Relaxed structures from a DFT study of one Ir atom on free-standing pristine graphene, at 4% biaxial tension

They can include metastable forms and reference structures, such as a clean host or a free molecule. Learned potentials proposed many of the starting structures, and made any amorphous part.

A slab (C72Ir, net moment 1 μB), relaxed in r2SCAN+rVV10:
73
Lattice="15.3176 0 0 -7.6588 13.2655 0 0 0 14" pbc="T T F"
C 8.941 0.75 5.988
C 1.297 0.757 5.987
C 3.842 0.755 5.984
C 6.393 0.752 5.985
C 11.49 0.755 6
C 14.046 0.79 6.026
C 0.006 1.502 5.987
C 2.567 1.494 5.977
C 5.117 1.492 5.983
C 7.667 1.488 5.986
C 10.222 1.488 5.992
C 12.769 1.504 6.003
C 0.008 2.971 5.977
C 2.564 2.968 5.975
C 5.116 2.963 5.98
C 7.667 2.963 5.984
C 10.22 2.965 5.988
C 12.77 2.973 5.989
C -1.269 3.706 5.983
C 1.286 3.706 5.975
C 3.838 3.701 5.977
C 6.392 3.698 5.981
C 8.944 3.699 5.985
C 11.493 3.704 5.987
C -1.269 5.179 5.982
C 1.284 5.175 5.977
C 3.836 5.174 5.976
C 6.391 5.172 5.98
C 8.944 5.171 5.984
C 11.494 5.176 5.985
C -2.547 5.913 5.984
C 0.006 5.913 5.98
C 2.561 5.911 5.976
C 5.113 5.91 5.977
C 7.666 5.906 5.983
C 10.22 5.908 5.985
C -2.547 7.385 5.986
C 0.005 7.386 5.981
C 2.559 7.384 5.977
C 5.111 7.379 5.976
C 7.666 7.378 5.984
C 10.222 7.38 5.987
C -3.823 8.119 5.989
C -1.27 8.122 5.985
C 1.281 8.122 5.98
C 3.833 8.117 5.976
C 6.389 8.114 5.978
C 8.945 8.112 5.99
C -3.825 9.597 5.993
C -1.27 9.596 5.986
C 1.28 9.593 5.983
C 3.83 9.591 5.978
C 6.392 9.582 5.989
C 8.946 9.581 6.004
C -5.093 10.329 6.002
C -2.544 10.335 5.989
C 0.004 10.332 5.985
C 2.555 10.33 5.984
C 5.101 10.328 5.988
C 7.669 10.295 6.027
C -5.084 11.811 6.005
C -2.54 11.806 5.988
C 0.005 11.806 5.986
C 2.551 11.804 5.99
C 5.079 11.79 6.026
C -3.813 12.546 5.99
C -1.267 12.544 5.986
C 1.278 12.544 5.987
C 3.822 12.539 6.003
C -6.341 12.56 6.027
C 7.683 11.797 6.123
C 6.372 12.553 6.122
Ir 7.036 12.189 8.025

A slab (C72Ir, net moment 3 μB), relaxed in r2SCAN+rVV10:
73
Lattice="15.3176 0 0 -7.6588 13.2655 0 0 0 14" pbc="T T F"
C 1.307 0.706 6.026
C 3.836 0.724 5.978
C 6.383 0.726 5.977
C 8.933 0.726 5.977
C 11.48 0.724 5.978
C 14.009 0.705 6.027
C 2.562 1.456 5.988
C 5.111 1.463 5.975
C 7.657 1.465 5.976
C 10.204 1.463 5.975
C 12.752 1.455 5.987
C 2.563 2.946 5.988
C 5.111 2.939 5.975
C 7.658 2.937 5.976
C 10.204 2.939 5.975
C 12.753 2.946 5.987
C -1.309 3.696 6.026
C 1.307 3.697 6.027
C 3.835 3.678 5.978
C 6.382 3.675 5.977
C 8.933 3.675 5.977
C 11.48 3.678 5.977
C -1.289 5.159 6.004
C 1.287 5.159 6.003
C 3.834 5.152 5.984
C 6.382 5.151 5.98
C 8.933 5.151 5.98
C 11.482 5.152 5.984
C -2.561 5.893 5.989
C -0.001 5.892 6.001
C 2.559 5.893 5.989
C 5.109 5.888 5.982
C 7.657 5.889 5.981
C 10.206 5.888 5.982
C -2.556 7.364 5.987
C -0.001 7.357 5.992
C 2.554 7.364 5.987
C 5.107 7.362 5.985
C 7.658 7.36 5.984
C 10.209 7.362 5.985
C -3.832 8.099 5.985
C -1.28 8.097 5.988
C 1.278 8.097 5.988
C 3.83 8.099 5.985
C 6.381 8.098 5.986
C 8.934 8.098 5.986
C -3.829 9.569 5.985
C -1.278 9.569 5.986
C 1.276 9.569 5.986
C 3.827 9.569 5.985
C 6.379 9.57 5.988
C 8.937 9.57 5.988
C -5.105 10.303 5.987
C -2.552 10.305 5.984
C -0.001 10.307 5.984
C 2.55 10.305 5.985
C 5.102 10.303 5.987
C 7.658 10.31 5.992
C -5.1 11.775 5.989
C -2.55 11.779 5.982
C -0.001 11.778 5.981
C 2.548 11.779 5.982
C 5.097 11.775 5.989
C 7.658 11.775 6.001
C -6.372 12.508 6.004
C -3.826 12.515 5.984
C -1.277 12.516 5.98
C 1.274 12.516 5.98
C 3.823 12.515 5.984
C 6.37 12.508 6.003
C -0.001 1.444 6.123
C -0.001 2.958 6.123
Ir -0.011 2.201 8.025

A slab (C72Ir, net moment 3 μB), relaxed in r2SCAN+rVV10:
73
Lattice="15.3176 0 0 -7.6588 13.2655 0 0 0 14" pbc="T T F"
C 3.843 0.742 6.004
C 6.386 0.737 5.987
C 8.931 0.737 5.985
C 11.477 0.734 5.989
C 14.005 0.721 6.026
C 2.586 1.49 6.027
C 5.114 1.477 5.99
C 7.66 1.474 5.985
C 10.205 1.474 5.987
C 12.749 1.469 6.003
C 7.66 2.948 5.984
C 10.209 2.946 5.988
C -0.004 2.986 6.027
C 2.564 2.953 5.988
C 5.11 2.951 5.984
C 12.758 2.951 6.001
C -1.281 3.7 6.004
C 1.273 3.698 5.988
C 3.835 3.689 5.978
C 6.385 3.688 5.982
C 8.935 3.684 5.985
C 11.489 3.683 5.992
C -1.28 5.168 5.99
C 1.276 5.167 5.978
C 3.832 5.164 5.975
C 6.384 5.158 5.979
C 8.934 5.159 5.984
C 11.488 5.161 5.988
C -2.557 5.9 5.987
C -0.002 5.902 5.984
C 2.554 5.902 5.975
C 5.106 5.896 5.976
C 7.66 5.894 5.981
C 10.212 5.895 5.985
C -2.555 7.372 5.985
C -0.001 7.375 5.982
C 2.552 7.371 5.976
C 5.104 7.37 5.976
C 7.659 7.368 5.979
C 10.211 7.367 5.984
C -3.83 8.104 5.985
C -1.279 8.109 5.984
C 1.273 8.109 5.979
C 3.829 8.106 5.976
C 6.381 8.105 5.976
C 8.934 8.102 5.982
C -3.828 9.576 5.987
C -1.279 9.581 5.985
C 1.273 9.582 5.981
C 3.827 9.58 5.976
C 6.379 9.575 5.975
C 8.934 9.574 5.984
C -5.105 10.308 5.989
C -2.555 10.315 5.988
C -0.002 10.318 5.984
C 2.549 10.318 5.979
C 5.101 10.313 5.975
C 7.657 10.31 5.978
C -5.104 11.777 6.004
C -2.557 11.793 5.992
C -0.002 11.792 5.985
C 2.548 11.789 5.982
C 5.098 11.787 5.978
C 7.66 11.778 5.988
C -6.381 12.49 6.027
C -3.825 12.525 6.001
C -1.276 12.531 5.988
C 1.272 12.528 5.984
C 3.823 12.526 5.983
C 6.368 12.524 5.988
C 1.292 0.727 6.123
C -0.019 1.484 6.123
Ir 0.64 1.11 8.025

A slab (C72Ir, net moment 3 μB), relaxed in r2SCAN+rVV10:
73
Lattice="15.3176 0 0 -7.6588 13.2655 0 0 0 14" pbc="T T F"
C 11.422 0.802 6.34
C 10.153 1.511 6.33
C 12.648 1.61 6.328
C 10.162 2.974 6.315
C 12.694 3.05 6.3
C -0.061 3.116 6.328
C 8.892 3.688 6.329
C 11.436 3.736 6.295
C -1.331 3.796 6.3
C 1.251 3.774 6.34
C 8.911 5.146 6.323
C -1.296 5.229 6.295
C 1.273 5.228 6.33
C 11.469 5.18 6.289
C -2.563 5.922 6.289
C 10.202 5.873 6.299
C 0 5.951 6.314
C 10.239 7.309 6.31
C -2.53 7.366 6.299
C 0.018 7.407 6.328
C -3.792 8.052 6.31
C -1.256 8.12 6.323
C 6.345 0.734 6.41
C 8.891 0.759 6.352
C 13.894 0.922 6.368
C 5.053 1.462 6.448
C 7.616 1.482 6.37
C -0.089 1.694 6.368
C 5.062 2.948 6.394
C 7.617 2.948 6.358
C 2.523 3.004 6.372
C 3.804 3.713 6.371
C 6.341 3.679 6.368
C 6.353 5.147 6.361
C 3.816 5.184 6.361
C 2.554 5.944 6.352
C 5.091 5.9 6.369
C 7.639 5.872 6.353
C 7.662 7.321 6.396
C 2.566 7.41 6.37
C 5.102 7.371 6.399
C 8.974 8.001 6.385
C 1.295 8.142 6.357
C 3.848 8.137 6.41
C 6.383 8.08 6.449
C -3.759 9.493 6.385
C -1.248 9.585 6.352
C 1.3 9.613 6.368
C 3.865 9.619 6.447
C -2.515 10.289 6.396
C 0.023 10.336 6.361
C 2.573 10.354 6.394
C -2.532 11.777 6.449
C 0.002 11.805 6.369
C 2.54 11.826 6.371
C -1.278 12.532 6.399
C 1.259 12.552 6.361
C 3.794 12.582 6.372
C 2.499 1.535 6.501
C 5.078 11.868 6.501
C 3.783 0.715 6.553
C 1.155 1.032 6.612
C 9.024 9.407 6.577
C 6.404 9.526 6.615
C -5.002 10.153 6.577
C 5.146 10.346 6.553
C -3.795 12.482 6.616
C 6.187 12.78 6.611
C 7.758 10.059 6.888
C -4.933 11.575 6.887
C 8.072 11.178 7.625
C -6.06 11.862 7.625
Ir -7.547 13.069 7.711

A slab (C72Ir, net moment 3 μB), relaxed in r2SCAN+rVV10:
73
Lattice="15.3176 0 0 -7.6588 13.2655 0 0 0 14" pbc="T T F"
C 3.834 0.742 6.002
C 6.383 0.736 5.989
C 8.932 0.739 5.985
C 11.482 0.741 5.984
C 14.028 0.743 5.989
C 1.279 0.777 6.027
C 0.001 1.489 5.989
C 2.554 1.491 6.004
C 5.102 1.474 5.993
C 7.657 1.475 5.986
C 10.206 1.478 5.983
C 12.757 1.48 5.979
C 7.657 2.949 5.985
C 10.208 2.949 5.98
C -0.001 2.957 5.979
C 2.554 2.959 5.99
C 5.104 2.952 5.989
C 12.76 2.954 5.976
C -1.28 3.692 5.976
C 1.276 3.693 5.985
C 3.831 3.691 5.988
C 6.38 3.686 5.986
C 8.931 3.685 5.981
C 11.486 3.687 5.977
C -1.277 5.161 5.977
C 1.276 5.165 5.983
C 3.829 5.163 5.986
C 6.38 5.157 5.985
C 8.933 5.158 5.98
C 11.488 5.16 5.976
C -2.555 5.897 5.977
C 0.001 5.9 5.98
C 2.553 5.9 5.985
C 5.104 5.895 5.986
C 7.658 5.892 5.983
C 10.211 5.896 5.977
C -2.553 7.37 5.977
C 0.002 7.373 5.982
C 2.553 7.372 5.986
C 5.102 7.367 5.987
C 7.657 7.365 5.983
C 10.213 7.365 5.975
C -3.827 8.103 5.975
C -1.275 8.109 5.98
C 1.276 8.109 5.985
C 3.829 8.106 5.989
C 6.379 8.098 5.99
C 8.935 8.1 5.977
C -3.824 9.577 5.977
C -1.273 9.579 5.983
C 1.277 9.583 5.986
C 3.831 9.584 5.992
C 6.378 9.567 6.003
C 8.932 9.568 5.987
C -5.095 10.314 5.987
C -2.549 10.316 5.984
C 0.002 10.319 5.985
C 2.55 10.321 5.989
C 5.099 10.316 6.001
C 7.654 10.281 6.027
C -5.073 11.776 6.027
C -2.544 11.79 5.99
C 0.001 11.793 5.986
C 2.547 11.793 5.987
C 5.09 11.798 6.004
C -3.816 12.526 6.005
C -1.272 12.531 5.988
C 1.273 12.53 5.986
C 3.819 12.533 5.99
C 6.347 12.547 6.026
C 7.64 11.783 6.123
C -6.367 12.541 6.124
Ir 8.307 12.137 8.025

A slab (C72Ir, net moment 3 μB), relaxed in r2SCAN+rVV10:
73
Lattice="15.3176 0 0 -7.6588 13.2655 0 0 0 14" pbc="T T F"
Ir 14.679 1.097 5.975
C 14.029 0.717 7.878
C 0.022 1.474 7.876
C 1.316 0.711 7.974
C 3.844 0.725 8.011
C 6.39 0.727 8.015
C 8.935 0.727 8.013
C 11.479 0.732 7.997
C 2.572 1.46 7.996
C 5.116 1.465 8.013
C 7.661 1.465 8.015
C 10.207 1.467 8.01
C 12.736 1.481 7.975
C 2.564 2.942 7.999
C 5.113 2.936 8.011
C 7.661 2.939 8.015
C 10.212 2.941 8.016
C 12.758 2.943 8.013
C 0.009 2.976 7.973
C -1.269 3.689 8.013
C 1.285 3.69 7.996
C 3.832 3.674 8.008
C 6.386 3.675 8.014
C 8.936 3.678 8.017
C 11.487 3.68 8.023
C 6.387 5.149 8.015
C 8.938 5.149 8.02
C -1.272 5.157 8.022
C 1.284 5.159 8.01
C 3.834 5.152 8.011
C 11.49 5.154 8.025
C -2.55 5.892 8.025
C 0.006 5.893 8.016
C 2.561 5.891 8.013
C 5.11 5.886 8.014
C 7.661 5.885 8.019
C 10.216 5.887 8.023
C -2.548 7.361 8.023
C 0.005 7.365 8.017
C 2.559 7.362 8.015
C 5.11 7.357 8.015
C 7.662 7.358 8.02
C 10.218 7.361 8.023
C -3.825 8.097 8.023
C -1.27 8.099 8.02
C 1.282 8.1 8.015
C 3.834 8.095 8.015
C 6.387 8.092 8.017
C 8.94 8.096 8.023
C -3.823 9.57 8.023
C -1.269 9.572 8.019
C 1.283 9.572 8.014
C 3.832 9.566 8.013
C 6.387 9.565 8.016
C 8.943 9.565 8.025
C -5.097 10.304 8.025
C -2.545 10.309 8.02
C 0.005 10.309 8.015
C 2.559 10.306 8.012
C 5.109 10.298 8.011
C 7.664 10.3 8.022
C -5.094 11.777 8.022
C -2.544 11.779 8.017
C 0.006 11.783 8.014
C 2.561 11.783 8.008
C 5.108 11.767 7.997
C 7.662 11.768 8.012
C -6.365 12.514 8.012
C -3.819 12.516 8.016
C -1.269 12.519 8.015
C 1.28 12.521 8.012
C 3.829 12.516 8
C 6.384 12.481 7.974

A slab (C72Ir, net moment 3 μB), relaxed in r2SCAN+rVV10:
73
Lattice="15.3176 0 0 -7.6588 13.2655 0 0 0 14" pbc="T T F"
C 7.33 11.314 6.115
C 6.132 12.004 6.118
C 7.571 10.123 6.89
C 4.978 11.619 6.89
C 6.308 9.431 7.117
C 5.011 10.18 7.117
C 8.907 9.554 7.198
C 3.818 12.492 7.199
C 11.554 0.716 7.323
C 7.657 7.331 7.315
C 6.348 8.017 7.293
C 8.929 8.092 7.31
C 3.766 9.508 7.293
C 2.518 10.298 7.315
C -5.159 10.365 7.322
C 2.541 11.78 7.311
C 8.977 0.736 7.354
C 3.88 0.799 7.423
C 6.42 0.76 7.381
C 5.155 1.51 7.398
C 7.703 1.483 7.37
C 10.276 1.461 7.353
C 12.857 1.502 7.438
C 7.702 2.95 7.375
C 10.261 2.947 7.376
C 2.611 3.04 7.425
C 5.15 2.974 7.395
C 12.812 2.988 7.41
C 3.873 3.732 7.403
C 6.423 3.689 7.382
C 8.98 3.68 7.375
C 11.524 3.703 7.38
C -1.25 3.761 7.424
C 1.325 3.783 7.425
C -1.272 5.221 7.398
C 1.293 5.221 7.403
C 3.845 5.179 7.393
C 6.406 5.151 7.374
C 8.966 5.15 7.369
C 11.506 5.18 7.377
C -2.553 5.941 7.381
C -0.001 5.949 7.395
C 2.561 5.921 7.393
C 5.114 5.879 7.379
C 7.679 5.876 7.357
C 10.227 5.901 7.371
C 5.082 7.319 7.354
C -2.57 7.413 7.369
C -0.019 7.408 7.382
C 2.532 7.37 7.379
C 10.211 7.378 7.357
C -3.853 8.144 7.353
C -1.299 8.146 7.375
C 1.255 8.124 7.374
C 3.795 8.061 7.354
C -3.875 9.631 7.352
C -1.306 9.618 7.375
C 1.247 9.59 7.357
C -0.025 10.341 7.369
C -2.58 10.361 7.375
C -2.557 11.833 7.38
C -0.005 11.808 7.371
C -5.129 11.887 7.437
C 1.282 12.533 7.357
C -3.821 12.591 7.409
C -1.269 12.555 7.376
C 2.641 1.591 7.453
C 0.055 3.084 7.454
C 1.395 0.915 7.554
C 14.192 0.931 7.637
C 0.093 1.667 7.554
C -6.291 12.757 7.637
Ir 7.104 12.305 7.885
